Relaxed structures from a DFT study of these cases:
- an O vacancy with added 2 Cl near the interface of amorphous SiO2 on amorphous InGaZnO4
- an O vacancy near the interface of amorphous SiO2 on amorphous InGaZnO4

They can include metastable forms and reference structures, such as a clean host or a free molecule. Learned potentials proposed many of the starting structures, and made any amorphous part.

A periodic cell (Cl2Ga20In20O149Si35Zn20, charge +3, net moment 1 μB), relaxed in r2SCAN:
246
Lattice="11 0 0 0 11 0 0 0 26.3236" pbc="T T T"
O 6.883 4.537 0.023
Si 9.31 10.095 0.108
O 7.616 9.983 0.171
O 4.667 10.265 0.268
O 9.75 0.556 0.522
O 6.717 1.902 0.468
O 1.565 7.467 0.547
O 4.641 3.776 0.634
Zn 0.48 5.783 0.557
Ga 6.279 0.161 0.731
Zn 8.821 2.154 0.675
O 2.137 2.507 0.749
O 1.978 10.392 0.818
In 5.444 5.817 0.941
O 9.578 5.99 1.038
O 6.71 7.469 1.193
O 10.008 9.045 1.165
Zn 3.022 3.905 1.949
Ga 0.917 8.791 1.856
In 8.703 7.564 1.955
In 1.821 1.03 2.18
O 9.07 3.23 2.249
O 1.1 4.771 2.208
Zn 4.551 9.479 2.507
O 6.083 10.858 2.513
O 4.339 5.489 2.7
O 2.679 8.521 2.828
Ga 10.716 3.68 2.89
O 10.943 7.544 3.101
O 3.48 0.002 3.245
O 6.054 2.947 3.188
O 0.704 10.307 3.172
O 0.488 2.098 3.413
O 3.193 2.608 3.432
Zn 7.888 2.556 3.571
Zn 3.674 7.073 3.687
O 8.218 8.611 3.722
Ga 5.594 4.611 3.79
In 5.014 1.291 3.899
Zn 0.841 5.987 3.855
Zn 7.389 10.329 3.881
O 7.064 5.74 3.95
O 5.139 8.349 4.146
Ga 2.256 9.91 4.136
O 8.547 0.852 4.306
O 10.376 4.634 4.505
In 10.672 0.646 4.692
Zn 6.841 7.518 4.801
In 10.027 8.27 4.838
O 2.438 6.239 4.939
Ga 2.591 2.287 5.139
O 6.077 10.917 5.225
O 1.828 0.624 5.384
In 8.432 5.075 5.415
O 4.814 4.702 5.457
O 7.37 3.229 5.577
O 2.776 9.083 5.686
O 10.806 9.875 5.829
O 4.332 2.003 5.88
Zn 4.937 9.373 5.853
O 8.656 7.103 5.993
O 1.894 3.627 6.241
Ga 3.169 5.028 6.241
O 0.262 7.092 6.166
O 10.161 1.916 6.342
Zn 10.903 3.724 6.277
In 8.004 1.337 6.413
Ga 1.992 7.594 6.489
Ga 5.66 3.537 6.674
O 6.184 8.004 6.756
O 8.267 10.414 7.145
In 2.01 10.561 7.226
O 9.501 4.83 7.272
O 3.225 6.479 7.398
Ga 10.05 6.7 7.541
O 4.359 10.21 7.512
Ga 4.584 1.033 7.579
O 6.203 1.903 7.609
O 6.594 4.955 7.613
Ga 7.53 8.832 7.725
Zn 10.087 9.883 7.655
O 4.019 3.957 7.894
Zn 5.381 6.6 7.915
O 2.839 1.294 8.174
O 1.704 8.682 8.175
Zn 10.425 1.724 8.362
O 9.223 8.187 8.431
O 0.366 0.049 8.487
O 8.511 2.236 8.494
Ga 2.449 3.048 8.462
Ga 7.984 4.094 8.559
O 0.62 3.283 8.737
O 0.468 6.219 8.777
In 2.363 7.038 9.392
O 4.479 7.68 9.363
O 6.924 9.296 9.426
Ga 6.876 1.576 9.464
Ga 10.867 4.724 9.619
O 5.155 0.768 9.675
In 4.843 9.685 9.66
Zn 4.838 4.168 9.8
O 9.041 4.945 9.803
O 6.636 3.405 9.954
Zn 1.06 9.731 9.997
O 3.159 3.09 10.264
O 6.478 6.176 10.48
O 3.547 5.645 10.597
In 8.602 9.11 10.638
O 2.956 10.19 10.696
O 10.335 10.239 10.79
O 7.756 0.892 11.046
In 3.326 1.194 11.034
Ga 4.926 6.877 11.065
O 1.506 8.039 11.134
Ga 8.102 5.813 11.162
O 9.548 2.334 11.388
O 0.488 4.907 11.354
Zn 2.364 4.317 11.538
O 9.187 7.245 11.576
Ga 10.573 0.825 11.738
O 1.275 1.527 11.85
In 7.412 2.862 11.98
O 4.768 8.499 11.982
O 5.471 2.244 12.21
In 0.287 6.879 12.398
Zn 10.197 3.943 12.546
O 8.239 4.616 12.532
O 7.556 9.309 12.489
In 2.751 9.01 12.725
Zn 7.902 0.166 13.105
O 3.553 0.916 13.169
Cl 4.962 5.507 13.216
O 9.871 0.051 13.345
O 2.25 6.792 13.44
Ga 5.819 9.116 13.444
Si 5.083 1.384 13.534
O 2.405 4.082 13.47
Zn 8.569 7.908 13.455
O 5.996 0.011 13.581
O 10.417 8.386 13.653
O 1.321 10.199 13.725
O 10.403 5.547 13.76
In 1.793 1.903 13.901
O 10.753 2.63 13.933
Si 2.968 5.486 14.059
Si 10.787 9.892 14.111
O 8.044 2.067 14.163
O 6.806 7.733 14.365
O 4.125 9.125 14.471
O 5.174 2.289 14.838
Si 9.485 2.442 14.898
Si 9.829 5.409 15.25
O 9.071 3.952 15.425
O 6.371 5.297 15.51
O 8.719 6.573 15.545
O 3.283 5.542 15.62
Si 7.093 6.759 15.65
In 6.715 3.237 15.702
O 10.29 9.999 15.659
O 2.076 1.998 15.874
Si 4.02 9.622 16.039
O 9.733 1.503 16.177
O 0.081 5.455 16.236
O 5.353 10.507 16.287
O 2.702 10.48 16.375
O 7.856 10.771 16.57
Si 9.467 10.962 16.659
Si 2.386 0.947 17.032
O 6.568 7.466 16.983
O 4.428 3.669 17.111
Si 3.547 5.037 17.14
O 4.112 8.398 17.082
Si 6.448 0.092 17.288
O 6.21 1.744 17.379
Cl 7.372 4.54 17.756
O 2.097 4.812 17.813
Si 0.566 5.361 17.764
Si 5.196 7.492 17.869
O 3.679 1.317 17.974
O 4.462 6.062 17.988
O 1.168 0.912 18.076
Si 4.824 2.419 18.059
O 9.908 10.68 18.172
O 0.504 6.872 18.336
O 10.577 4.393 18.587
O 6.322 10.572 18.802
Si 10.917 0.621 19.032
O 5.694 8.072 19.299
O 10.044 1.942 19.367
O 5.217 2.907 19.533
O 2.522 7.97 19.661
Si 1.055 7.287 19.788
Si 10.318 3.442 19.867
Si 5.758 9.573 19.95
O 4.22 9.875 20.357
O 0.418 10.933 20.384
O 3.075 4.027 20.494
O 0.072 8.332 20.527
O 1.187 5.938 20.659
O 0.633 3.393 20.795
Si 4.635 3.776 20.767
O 9.068 3.999 20.756
O 5.301 5.249 20.915
Si 3.26 8.701 20.915
Si 1.707 4.512 21.182
Si 0.576 9.652 21.34
O 6.61 9.729 21.302
O 4.049 7.552 21.751
O 2.112 9.406 21.804
O 4.854 2.947 22.127
Si 5.032 6.322 22.103
Si 8.767 3.893 22.341
O 6.483 6.915 22.454
O 7.454 3.002 22.601
O 10.731 9.882 22.671
O 1.898 4.667 22.771
Si 6.652 10.319 22.832
O 5.984 0.786 22.937
O 8.895 8.01 22.886
Si 6.032 2.381 23.072
O 10.097 3.331 23.065
O 8.537 5.358 23.069
O 8.229 10.557 23.144
Si 7.861 6.838 23.249
O 4.387 5.497 23.371
Si 9.386 9.476 23.416
Si 2.937 5.005 23.943
O 5.975 9.335 23.905
O 5.721 2.84 24.596
Si 10.56 3.383 24.616
O 0.736 2.302 24.846
O 2.988 3.642 24.833
O 2.396 6.286 24.795
O 7.591 6.892 24.864
O 9.706 9.469 24.997
O 2.842 9.052 25.114
O 2.991 0.879 25.195
O 10.901 4.889 25.184
O 9.142 3.138 25.41
Si 2.241 2.331 25.454
In 8.719 5.245 25.664
Si 2.775 7.542 25.745
In 6.233 8.409 25.668
Si 3.102 10.431 25.955
Si 5.933 3.21 26.147
O 4.333 7.286 26.241

A periodic cell (Cl2Ga20In20O149Si35Zn20, charge +4), relaxed in r2SCAN:
246
Lattice="11 0 0 0 11 0 0 0 26.3236" pbc="T T T"
O 6.867 4.537 0.022
Si 9.288 10.116 0.095
O 7.597 10.007 0.176
O 4.631 10.281 0.338
O 9.738 0.573 0.536
O 6.703 1.916 0.522
O 4.619 3.789 0.633
Zn 0.455 5.814 0.552
O 1.54 7.492 0.566
Zn 8.8 2.164 0.715
O 2.052 2.546 0.725
Ga 6.269 0.169 0.767
O 1.919 10.406 0.81
In 5.448 5.83 0.94
O 9.555 6.024 1.035
O 9.986 9.066 1.15
O 6.713 7.485 1.205
Zn 2.986 3.959 1.885
Ga 0.876 8.832 1.855
In 8.693 7.598 1.995
In 1.759 1.064 2.147
O 1.081 4.827 2.217
O 9.095 3.217 2.287
Zn 4.505 9.51 2.486
O 6.077 10.905 2.562
O 4.324 5.518 2.687
Ga 10.721 3.728 2.917
O 2.583 8.56 2.855
O 10.855 7.592 3.117
O 3.433 0.033 3.183
O 6.064 3.035 3.179
O 0.644 10.377 3.171
O 3.162 2.631 3.31
O 0.535 2.178 3.513
Zn 7.872 2.601 3.604
Zn 3.616 7.095 3.63
In 4.953 1.378 3.762
Ga 5.587 4.683 3.799
O 8.171 8.693 3.765
O 7.092 5.785 3.918
Zn 0.799 6.056 3.873
Zn 7.292 10.405 4.022
O 5.093 8.356 4.068
Ga 2.214 9.983 4.137
O 8.517 0.898 4.371
O 10.352 4.687 4.517
In 10.647 0.685 4.715
Zn 6.793 7.551 4.725
O 2.417 6.289 4.931
In 9.987 8.351 4.868
Ga 2.493 2.358 5.001
O 5.803 0.029 5.33
O 1.859 0.654 5.362
In 8.427 5.139 5.413
O 4.852 4.859 5.48
O 7.357 3.296 5.619
O 4.325 2.211 5.691
O 2.762 9.135 5.683
Zn 4.862 9.276 5.821
O 10.852 9.921 5.857
O 1.867 3.685 6.131
O 8.657 7.16 6.051
Ga 3.156 5.056 6.224
O 0.26 7.144 6.151
Zn 10.904 3.752 6.277
O 10.177 1.939 6.399
In 8.025 1.409 6.45
Ga 1.994 7.63 6.465
Ga 5.625 3.59 6.668
O 6.195 7.996 6.678
Ga 4.715 0.88 6.974
O 8.286 10.408 7.04
In 2.025 10.601 7.24
O 9.499 4.864 7.27
O 3.242 6.533 7.369
Ga 10.091 6.723 7.541
O 4.417 10.147 7.537
O 6.122 1.894 7.611
Ga 7.578 8.805 7.635
O 6.557 4.972 7.681
Zn 10.104 9.949 7.674
O 3.977 4.002 7.843
Zn 5.36 6.639 7.855
O 3.069 1.264 7.968
O 1.726 8.71 8.189
Zn 10.412 1.763 8.437
Ga 2.538 2.922 8.448
O 9.283 8.214 8.426
O 0.394 0.102 8.53
O 8.46 2.283 8.472
Ga 8.004 4.159 8.545
O 0.703 3.259 8.72
O 0.521 6.223 8.752
O 6.996 9.26 9.344
Ga 6.842 1.662 9.434
In 2.429 7.032 9.369
O 4.535 7.689 9.364
Ga 10.958 4.719 9.588
In 4.921 9.715 9.615
Zn 4.828 4.188 9.704
O 9.124 4.897 9.8
O 6.607 3.449 10.013
Zn 1.174 9.669 9.976
O 5.431 0.667 10.069
O 3.227 2.997 10.239
O 3.618 5.615 10.545
O 6.614 6.274 10.527
In 8.654 8.964 10.557
O 3.029 10.208 10.716
O 10.434 10.035 10.773
O 9.492 1.849 11.017
Ga 4.999 6.875 11.045
O 8.128 1.229 11.088
O 1.607 7.987 11.145
In 3.541 1.174 11.171
Ga 8.208 5.781 11.16
O 0.552 4.867 11.338
Zn 2.435 4.263 11.486
O 9.282 7.202 11.604
Ga 10.742 0.594 11.718
O 1.334 1.481 11.857
O 4.821 8.469 12.005
In 7.18 2.981 12.125
O 5.335 2.219 12.311
In 0.359 6.858 12.429
O 7.633 9.343 12.419
O 8.389 4.517 12.455
Zn 10.304 3.967 12.575
In 2.82 8.982 12.73
Zn 7.983 0.147 13.087
Cl 4.984 5.448 13.125
O 9.963 10.964 13.313
O 3.586 0.866 13.366
O 2.439 4.021 13.425
O 2.298 6.737 13.453
Zn 8.622 7.942 13.451
Ga 5.852 9.11 13.452
O 6.055 10.987 13.591
Si 5.121 1.343 13.693
O 10.476 8.326 13.707
O 1.374 10.139 13.743
O 10.432 5.542 13.789
In 1.782 1.881 13.917
O 8.122 1.968 13.875
O 10.74 2.604 13.874
Si 3.005 5.414 14.037
Si 10.845 9.834 14.149
O 6.882 7.796 14.351
O 4.151 9.102 14.49
Si 9.412 2.407 14.778
O 5.432 2.296 14.916
Si 9.785 5.35 15.248
O 8.951 3.905 15.312
O 6.324 5.372 15.381
O 3.333 5.425 15.591
O 8.713 6.539 15.551
Si 7.086 6.756 15.623
O 10.29 9.988 15.668
O 2.121 1.996 15.88
O 9.645 1.484 16.071
In 6.611 3.474 16.06
Si 4.005 9.612 16.055
O 0.016 5.292 16.259
O 5.297 10.557 16.29
O 2.669 10.453 16.392
O 7.809 10.747 16.534
Si 9.418 10.96 16.625
Si 2.351 0.924 17.042
O 6.574 7.465 16.967
Si 3.561 4.99 17.139
O 4.125 8.396 17.102
O 4.48 3.626 17.172
Si 6.425 0.069 17.301
O 6.179 1.704 17.503
O 2.107 4.761 17.787
Si 0.562 5.284 17.767
Si 5.211 7.464 17.862
O 1.082 0.927 18.02
O 3.61 1.291 18.029
Cl 7.546 4.472 18.04
O 4.473 6.033 17.955
O 9.832 10.71 18.149
Si 4.785 2.351 18.157
O 0.5 6.809 18.3
O 10.622 4.329 18.646
O 6.32 10.479 18.788
Si 10.865 0.614 19.016
O 5.69 8.001 19.315
O 10.004 1.917 19.427
O 5.142 2.853 19.627
O 2.491 7.906 19.652
Si 1.012 7.246 19.763
Si 10.299 3.411 19.928
Si 5.738 9.51 19.949
O 4.191 9.82 20.322
O 0.419 10.896 20.33
O 3.023 4.049 20.526
O 0.031 8.312 20.477
O 1.101 5.913 20.665
Si 4.571 3.767 20.828
O 9.043 4.003 20.787
O 0.596 3.36 20.886
Si 3.223 8.659 20.895
O 5.273 5.224 20.952
Si 1.652 4.514 21.222
Si 0.542 9.623 21.298
O 6.564 9.692 21.314
O 4.014 7.532 21.757
O 2.072 9.369 21.776
Si 5.007 6.318 22.119
O 4.762 2.959 22.205
Si 8.707 3.896 22.361
O 6.456 6.924 22.461
O 7.38 3.025 22.608
O 10.69 9.88 22.622
O 1.863 4.714 22.803
Si 6.611 10.316 22.826
O 5.941 0.784 22.901
O 8.871 8.012 22.898
Si 5.976 2.372 23.089
O 10.021 3.311 23.094
O 8.501 5.359 23.105
O 8.19 10.56 23.131
Si 7.83 6.846 23.258
O 4.372 5.516 23.409
Si 9.358 9.489 23.395
O 5.94 9.359 23.93
Si 2.921 5.019 23.966
O 5.703 2.785 24.634
Si 10.536 3.376 24.622
O 0.719 2.299 24.805
O 2.976 3.642 24.832
O 2.383 6.28 24.851
O 7.56 6.908 24.875
O 9.688 9.517 24.977
O 2.838 9.061 25.134
O 2.981 0.889 25.219
O 10.875 4.891 25.183
Si 2.213 2.337 25.438
O 9.143 3.148 25.466
In 8.696 5.266 25.665
In 6.221 8.42 25.679
Si 2.762 7.555 25.774
Si 3.076 10.441 25.976
Si 5.915 3.207 26.166
O 4.319 7.311 26.28

A periodic cell (Cl2Ga20In20O149Si35Zn20), relaxed in r2SCAN:
246
Lattice="11 0 0 0 11 0 0 0 26.3236" pbc="T T T"
O 6.883 4.552 0.027
Si 9.327 10.097 0.085
O 4.739 10.29 0.119
O 7.633 9.985 0.157
O 9.772 0.568 0.424
O 6.728 1.904 0.451
O 1.568 7.482 0.523
O 4.649 3.776 0.625
Zn 0.478 5.798 0.584
Ga 6.289 0.163 0.731
Zn 8.837 2.146 0.675
O 2.175 2.507 0.752
O 2.066 10.423 0.812
In 5.44 5.818 0.975
O 9.578 6.034 1.021
O 10.024 9.059 1.147
O 6.703 7.473 1.169
In 8.694 7.594 1.935
Ga 0.938 8.774 1.878
Zn 3.01 3.911 1.984
In 1.887 1.028 2.204
O 9.045 3.269 2.211
O 1.083 4.766 2.2
O 6.072 10.823 2.495
O 4.305 5.454 2.697
Zn 4.618 9.429 2.663
O 2.7 8.504 2.822
Ga 10.693 3.666 2.872
O 10.949 7.534 3.077
O 0.732 10.297 3.142
O 6.004 2.905 3.164
O 0.461 2.073 3.338
O 3.512 10.973 3.299
O 3.161 2.572 3.433
Zn 7.859 2.546 3.514
Zn 3.679 7.053 3.732
O 8.186 8.605 3.682
Ga 5.557 4.564 3.803
O 7.015 5.693 3.913
Zn 0.808 5.967 3.888
Zn 7.404 10.337 3.873
In 5.027 1.262 3.987
Ga 2.255 9.888 4.143
O 8.573 0.864 4.233
O 5.144 8.285 4.213
O 10.353 4.609 4.483
In 10.657 0.658 4.662
Zn 6.837 7.478 4.849
In 9.98 8.241 4.802
O 2.421 6.223 4.919
Ga 2.556 2.287 5.158
O 6.147 10.952 5.263
O 1.782 0.622 5.385
In 8.395 5.013 5.381
O 7.307 3.199 5.54
O 4.761 4.656 5.461
O 2.711 9.075 5.693
O 10.66 9.885 5.773
O 4.266 1.984 5.91
O 8.608 7.03 5.871
Zn 5.003 9.393 5.936
O 0.211 7.058 6.105
O 1.853 3.655 6.187
In 7.947 1.297 6.338
O 10.135 1.926 6.298
Zn 10.887 3.725 6.295
Ga 3.134 5.035 6.269
Ga 1.921 7.593 6.476
Ga 5.625 3.547 6.711
O 6.222 8.016 6.856
In 2.009 10.57 7.239
O 9.472 4.826 7.258
O 3.035 6.448 7.418
O 8.219 10.531 7.38
Ga 10.02 6.679 7.506
O 6.15 1.872 7.576
O 6.633 4.948 7.565
Zn 10.077 9.866 7.636
O 4.244 10.252 7.555
Ga 4.483 1.075 7.652
Ga 7.529 8.884 7.815
O 4.008 3.945 7.939
O 1.587 8.692 8.134
O 2.737 1.363 8.229
Zn 5.711 6.648 8.226
Zn 10.391 1.735 8.322
O 9.217 8.179 8.297
O 8.503 2.27 8.416
O 0.333 0.063 8.457
Ga 7.998 4.084 8.53
Ga 2.435 3.118 8.61
O 0.593 3.314 8.747
O 0.369 6.216 8.781
Ga 6.82 1.518 9.35
O 4.4 7.75 9.348
In 2.291 7.05 9.351
O 6.833 9.191 9.508
O 5.023 0.84 9.683
Ga 10.824 4.721 9.674
In 4.765 9.74 9.696
O 6.634 3.364 9.88
Zn 4.845 4.167 9.883
O 8.983 4.911 9.871
Zn 0.967 9.755 9.962
O 6.404 6.202 10.221
O 3.12 3.194 10.411
O 3.525 5.702 10.504
O 2.877 10.227 10.742
O 7.7 0.712 10.757
In 8.395 9.635 10.784
O 10.329 10.369 10.834
Ga 4.895 6.918 11.039
O 1.377 8.097 11.019
In 3.188 1.239 11.059
Ga 7.955 5.828 11.156
O 0.534 5.048 11.348
O 9.826 2.553 11.375
O 8.969 7.301 11.598
In 7.781 2.673 11.655
Zn 2.474 4.636 11.75
Ga 10.613 0.938 11.796
O 1.3 1.616 12.009
O 4.791 8.582 11.951
In 0.085 6.99 12.238
O 5.854 2.493 12.405
O 7.947 4.59 12.545
Zn 10.449 3.954 12.616
In 2.712 8.954 12.666
O 7.548 9.463 12.68
Cl 5.055 5.573 12.938
O 3.636 1.331 13.136
O 2.375 6.82 13.06
O 9.916 0.129 13.373
Zn 7.882 0.195 13.51
Zn 8.495 7.928 13.477
Ga 5.762 9.188 13.489
O 5.903 0.093 13.601
Si 5.191 1.568 13.576
O 10.346 8.471 13.561
O 2.105 4.393 13.689
O 10.332 5.607 13.741
O 1.361 10.17 13.679
O 8.165 2.065 13.967
In 1.86 2.183 13.998
O 10.793 2.737 14.136
Si 10.825 9.931 14.069
In 6.646 3.917 14.251
Si 2.444 5.863 14.389
O 6.759 7.842 14.448
O 4.092 9.162 14.483
O 5.37 2.437 14.902
Si 9.418 2.503 14.932
Si 9.72 5.41 15.222
O 8.842 4.01 15.317
O 3.567 5.524 15.506
O 8.719 6.658 15.533
O 6.406 5.375 15.611
Cl 1.447 7.325 15.574
O 10.35 10.051 15.63
Si 7.065 6.801 15.684
O 2.18 2.061 15.955
Si 4.047 9.66 16.052
O 9.646 1.549 16.208
O 5.374 10.567 16.249
O 10.873 5.157 16.294
O 2.737 10.516 16.443
O 7.887 10.691 16.53
Si 9.482 10.979 16.626
Si 2.486 0.998 17.095
Si 3.657 5.054 17.061
O 6.656 7.487 17.082
O 4.205 8.459 17.119
O 4.49 3.698 17.151
Si 6.489 0.113 17.263
O 6.347 1.715 17.461
O 2.141 4.864 17.639
Si 0.572 5.251 17.729
Si 5.25 7.498 17.893
O 3.794 1.355 18.005
Si 4.99 2.443 17.999
O 4.484 6.09 17.994
O 1.244 0.974 18.132
O 9.973 10.68 18.125
O 0.412 6.744 18.355
O 10.722 4.236 18.647
O 6.352 10.463 18.743
Si 10.978 0.579 19.022
O 5.693 8.015 19.372
O 10.078 1.842 19.483
O 5.35 2.944 19.506
O 2.483 7.914 19.624
Si 1.032 7.189 19.767
Si 10.39 3.347 19.936
Si 5.755 9.55 19.926
O 4.201 9.83 20.323
O 0.481 10.801 20.326
O 3.122 3.966 20.454
O 0.059 8.218 20.549
O 1.224 5.85 20.64
Si 4.694 3.75 20.721
O 9.133 3.967 20.771
O 0.695 3.295 20.885
O 5.322 5.234 20.912
Si 3.253 8.638 20.865
Si 1.771 4.442 21.178
Si 0.583 9.554 21.321
O 6.592 9.769 21.282
O 4.036 7.502 21.722
O 2.114 9.311 21.794
O 4.894 2.933 22.101
Si 5.051 6.307 22.09
Si 8.795 3.889 22.348
O 6.495 6.924 22.42
O 7.489 2.983 22.601
O 10.738 9.849 22.64
O 1.98 4.654 22.754
Si 6.665 10.318 22.818
O 8.899 7.998 22.863
O 6.004 0.785 22.976
O 8.534 5.358 23.044
Si 6.057 2.384 23.073
O 10.124 3.35 23.085
O 8.25 10.552 23.109
Si 7.859 6.835 23.239
O 4.44 5.499 23.386
Si 9.392 9.459 23.397
Si 2.981 5.019 23.947
O 6.014 9.298 23.866
O 5.742 2.869 24.586
Si 10.574 3.415 24.64
O 3.01 3.665 24.845
O 2.417 6.316 24.755
O 7.584 6.893 24.847
O 0.754 2.336 24.861
O 9.709 9.443 24.973
O 2.854 9.068 25.093
O 3.001 0.902 25.153
O 10.92 4.92 25.19
O 9.149 3.168 25.412
Si 2.263 2.349 25.462
In 8.716 5.259 25.681
Si 2.782 7.559 25.731
In 6.209 8.431 25.67
Si 3.148 10.455 25.922
Si 5.943 3.219 26.148
O 4.332 7.284 26.234

A periodic cell (Cl2Ga20In20O149Si35Zn20), relaxed in r2SCAN:
246
Lattice="11 0 0 0 11 0 0 0 26.3236" pbc="T T T"
Si 9.322 10.08 0.134
O 4.704 10.272 0.142
O 7.63 9.976 0.198
O 6.722 1.896 0.397
O 9.776 0.549 0.478
O 1.555 7.467 0.526
Zn 8.84 2.139 0.638
O 4.636 3.765 0.566
Zn 0.481 5.778 0.587
Ga 6.267 0.163 0.702
O 2.143 2.51 0.709
O 2.026 10.417 0.783
In 5.423 5.793 0.955
O 9.585 6.009 1.037
O 6.698 7.435 1.179
O 10.007 9.027 1.186
Zn 2.985 3.906 1.948
Ga 0.894 8.743 1.891
In 8.681 7.549 1.968
In 1.828 1.02 2.157
O 9.032 3.285 2.17
O 1.066 4.763 2.218
O 6.029 10.849 2.464
Zn 4.563 9.441 2.6
O 4.271 5.448 2.671
O 2.641 8.493 2.821
Ga 10.665 3.669 2.88
O 5.975 2.93 3.111
O 10.912 7.507 3.116
O 0.68 10.284 3.122
O 3.461 10.969 3.248
O 0.43 2.068 3.316
O 3.107 2.571 3.384
Zn 7.827 2.574 3.463
Zn 3.629 7.044 3.713
O 8.18 8.637 3.668
Ga 5.555 4.585 3.774
Zn 7.362 10.351 3.828
In 4.976 1.282 3.907
O 7.01 5.724 3.857
Zn 0.777 5.947 3.917
O 5.096 8.295 4.145
Ga 2.212 9.899 4.13
O 8.533 0.884 4.176
O 10.334 4.59 4.517
In 10.612 0.637 4.617
Zn 6.803 7.513 4.788
In 9.963 8.252 4.833
O 2.39 6.212 4.952
Ga 2.489 2.267 5.103
O 6.093 10.981 5.196
O 1.74 0.593 5.319
O 4.753 4.697 5.426
In 8.381 5.066 5.361
O 7.273 3.267 5.496
O 2.64 9.056 5.681
O 4.214 2.001 5.806
O 8.549 7.084 5.847
O 10.678 9.886 5.802
Zn 4.971 9.424 5.855
O 10.107 1.884 6.249
O 1.816 3.625 6.212
O 0.192 7.053 6.171
In 7.903 1.315 6.263
Ga 3.124 5.002 6.255
Zn 10.789 3.704 6.403
Ga 1.924 7.567 6.509
Ga 5.607 3.572 6.674
O 6.127 8.013 6.779
In 1.877 10.523 7.196
O 8.123 10.473 7.238
O 9.36 4.918 7.295
O 3.14 6.447 7.426
Ga 4.414 1.055 7.512
O 6.078 1.863 7.457
O 4.21 10.226 7.49
O 6.489 5.002 7.618
Ga 10.015 6.701 7.583
Zn 9.959 9.891 7.63
Ga 7.445 8.83 7.777
O 3.955 3.904 7.864
Zn 5.293 6.644 7.941
O 2.652 1.313 8.007
O 8.43 2.368 8.217
O 1.602 8.643 8.186
Zn 10.25 1.67 8.31
O 9.152 8.184 8.316
Ga 2.255 3.05 8.351
O 0.24 0.022 8.492
Ga 7.917 4.16 8.54
O 0.391 3.328 8.56
O 0.345 6.184 8.858
Ga 6.785 1.526 9.188
In 2.262 7.012 9.435
O 4.387 7.724 9.38
O 6.772 9.194 9.465
O 5 0.852 9.59
In 4.704 9.748 9.601
Ga 10.778 4.659 9.728
O 6.618 3.311 9.824
Zn 4.753 4.142 9.791
O 8.934 4.76 9.997
Zn 1.003 9.717 10.018
O 2.744 3.082 10.124
O 7.995 0.761 10.306
O 6.397 6.116 10.545
O 3.505 5.697 10.58
In 8.346 9.729 10.705
O 2.87 10.242 10.678
In 3.296 1.27 11.026
O 10.369 10.237 10.951
Ga 4.886 6.937 11.067
O 1.472 8.039 11.187
O 0.565 4.94 11.367
Ga 7.965 5.701 11.36
In 7.856 2.595 11.519
O 9.918 2.451 11.59
Zn 2.482 4.354 11.617
O 9.087 7.096 11.734
Ga 10.666 0.807 11.888
Cl 4.689 3.341 12.03
O 4.769 8.582 12.043
O 1.405 1.427 12.096
In 0.172 6.856 12.395
O 6.534 1.308 12.482
O 7.713 4.362 12.639
O 7.543 9.461 12.601
Zn 10.875 3.732 12.809
In 2.753 8.977 12.785
O 3.872 0.699 13.1
Cl 4.782 6.001 13.414
Zn 8.565 7.989 13.4
O 9.93 0.022 13.486
Zn 7.917 0.204 13.611
Si 5.391 1.081 13.64
O 2.224 4.353 13.564
O 2.042 7.022 13.646
Ga 5.814 9.022 13.606
O 10.434 8.379 13.733
O 10.324 5.417 13.755
O 1.376 10.199 13.919
In 1.97 1.398 14.09
Si 2.804 5.703 14.196
Si 10.81 9.854 14.244
O 0.037 2.5 14.316
O 6.074 10.731 14.284
O 8.336 2.038 14.373
In 6.872 3.623 14.465
O 6.928 7.726 14.464
O 4.1 9.046 14.637
O 5.364 2.286 14.692
Si 9.687 2.435 15.195
Si 9.926 5.4 15.312
O 6.544 5.232 15.595
O 9.259 3.951 15.676
O 3.235 5.662 15.743
O 8.841 6.556 15.673
Si 7.201 6.671 15.71
O 10.353 9.952 15.803
O 2.325 1.845 15.983
O 0.262 5.557 16.197
Si 4.067 9.49 16.217
O 9.89 1.455 16.458
O 2.767 10.355 16.642
O 5.365 10.337 16.661
O 7.943 10.71 16.692
Si 9.544 10.912 16.822
O 4.398 3.629 17.046
O 6.671 7.35 17.075
Si 2.546 0.871 17.226
Si 3.606 5.021 17.186
O 4.141 8.185 17.155
Si 6.541 0.094 17.42
O 6.306 1.707 17.425
Si 0.651 5.426 17.749
O 2.155 4.845 17.913
Si 5.299 7.378 17.94
Si 4.969 2.453 17.987
O 3.819 1.329 18.134
O 4.591 5.933 18.109
O 1.295 0.911 18.241
O 0.566 6.934 18.346
O 10.023 10.621 18.332
O 10.598 4.47 18.528
O 6.555 10.587 18.963
Si 10.992 0.651 19.13
O 5.777 8.053 19.346
O 10.111 1.989 19.369
O 5.364 3.088 19.43
O 2.598 8.044 19.665
Si 10.374 3.51 19.81
Si 1.134 7.357 19.785
Si 5.887 9.552 19.995
O 4.344 9.893 20.387
O 0.433 0.038 20.548
O 3.172 4.092 20.494
O 0.163 8.41 20.535
O 0.709 3.473 20.712
Si 4.744 3.839 20.701
O 9.137 4.061 20.72
O 1.276 6.016 20.666
O 5.397 5.307 20.941
Si 3.346 8.748 20.925
Si 1.787 4.57 21.142
O 6.7 9.646 21.379
Si 0.655 9.699 21.402
O 4.079 7.572 21.776
O 2.208 9.474 21.813
O 4.957 2.946 22.029
Si 5.07 6.35 22.133
Si 8.827 3.93 22.301
O 6.497 6.96 22.53
O 7.536 3.005 22.553
O 1.925 4.687 22.74
O 10.839 9.823 22.767
O 6.076 0.795 22.902
O 8.937 8.018 22.881
Si 6.745 10.323 22.86
Si 6.106 2.394 23.013
O 10.161 3.381 23.025
O 8.56 5.381 23.028
O 8.328 10.576 23.154
Si 7.902 6.853 23.272
O 4.407 5.497 23.369
Si 9.448 9.46 23.451
Si 2.949 5.015 23.927
O 6.062 9.378 23.954
O 5.763 2.873 24.525
Si 10.575 3.399 24.595
O 0.743 2.304 24.809
O 2.994 3.64 24.79
O 2.403 6.297 24.769
O 7.656 6.901 24.884
O 9.713 9.416 25.033
O 2.996 0.885 25.132
O 2.839 9.049 25.084
O 10.921 4.887 25.196
Si 2.248 2.33 25.422
O 9.143 3.135 25.351
In 8.732 5.227 25.699
Si 2.771 7.547 25.735
In 6.239 8.406 25.696
Si 3.125 10.44 25.91
Si 5.939 3.212 26.094
O 4.326 7.278 26.23
O 6.878 4.543 26.319
